Relaxed crystal structures

MgCoRhS4 (Imma), relaxed in r2SCAN:
{"group": "Imma", "cell": {"a": 6.941, "b": 7.111, "c": 9.948}, "sites": [["Mg", "4e", 0, 0.25, 0.6276], ["Rh", "4a", 0, 0, 0], ["Co", "4c", 0.25, 0.25, 0.25], ["S", "8h", 0, 0.0387, 0.238], ["S", "8i", 0.2238, 0.25, 0.0214]]}

MgRhIrS4 (Imma), relaxed in r2SCAN:
{"group": "Imma", "cell": {"a": 7.2, "b": 7.134, "c": 10.125}, "sites": [["Mg", "4e", 0, 0.25, 0.6238], ["Rh", "4a", 0, 0, 0], ["Ir", "4c", 0.25, 0.25, 0.25], ["S", "8h", 0, 0.0322, 0.2345], ["S", "8i", 0.2188, 0.25, 0.0158]]}

MgCoIrS4 (Imma), relaxed in r2SCAN:
{"group": "Imma", "cell": {"a": 6.934, "b": 7.166, "c": 9.938}, "sites": [["Mg", "4e", 0, 0.25, 0.6289], ["Ir", "4a", 0, 0, 0], ["Co", "4c", 0.25, 0.25, 0.25], ["S", "8h", 0, 0.0394, 0.2379], ["S", "8i", 0.2222, 0.25, 0.0207]]}

MgTiRuS4 (Imma), relaxed in r2SCAN:
{"group": "Imma", "cell": {"a": 7.502, "b": 7.17, "c": 9.745}, "sites": [["Mg", "4e", 0, 0.25, 0.6232], ["Ti", "4a", 0, 0, 0], ["Ru", "4c", 0.25, 0.25, 0.25], ["S", "8h", 0, 0.0365, 0.2501], ["S", "8i", 0.2247, 0.25, 0.0031]]}

MgCrIrS4 (Imma), relaxed in r2SCAN:
{"group": "Imma", "cell": {"a": 7.106, "b": 7.288, "c": 10.101}, "sites": [["Mg", "4e", 0, 0.25, 0.6294], ["Ir", "4a", 0, 0, 0], ["Cr", "4c", 0.25, 0.25, 0.25], ["S", "8h", 0, 0.0264, 0.2362], ["S", "8i", 0.2181, 0.25, 0.0111]]}

MgCoCrS4 (Imma), relaxed in r2SCAN:
{"group": "Imma", "cell": {"a": 7.069, "b": 7.029, "c": 9.99}, "sites": [["Mg", "4e", 0, 0.25, 0.6253], ["Co", "4a", 0, 0, 0], ["Cr", "4c", 0.25, 0.25, 0.25], ["S", "8h", 0, 0.0217, 0.2299], ["S", "8i", 0.2127, 0.25, 0.0097]]}

MgAlIrS4 (Imma), relaxed in r2SCAN:
{"group": "Imma", "cell": {"a": 7.244, "b": 6.996, "c": 10.118}, "sites": [["Al", "4e", 0, 0.25, 0.6098], ["Mg", "4a", 0, 0, 0], ["Ir", "4c", 0.25, 0.25, 0.25], ["S", "8h", 0, 0.0218, 0.2504], ["S", "8i", 0.2434, 0.25, 0.0133]]}

MgAlIrS4 (Imma), relaxed in r2SCAN:
{"group": "Imma", "cell": {"a": 7.286, "b": 7.093, "c": 10.097}, "sites": [["Mg", "4e", 0, 0.25, 0.6207], ["Al", "4a", 0, 0, 0], ["Ir", "4c", 0.25, 0.25, 0.25], ["S", "8h", 0, 0.0317, 0.237], ["S", "8i", 0.2255, 0.25, 0.014]]}

MgCrRhS4 (Imma), relaxed in r2SCAN:
{"group": "Imma", "cell": {"a": 7.118, "b": 7.24, "c": 10.11}, "sites": [["Mg", "4e", 0, 0.25, 0.6285], ["Rh", "4a", 0, 0, 0], ["Cr", "4c", 0.25, 0.25, 0.25], ["S", "8h", 0, 0.0261, 0.2363], ["S", "8i", 0.2197, 0.25, 0.0118]]}
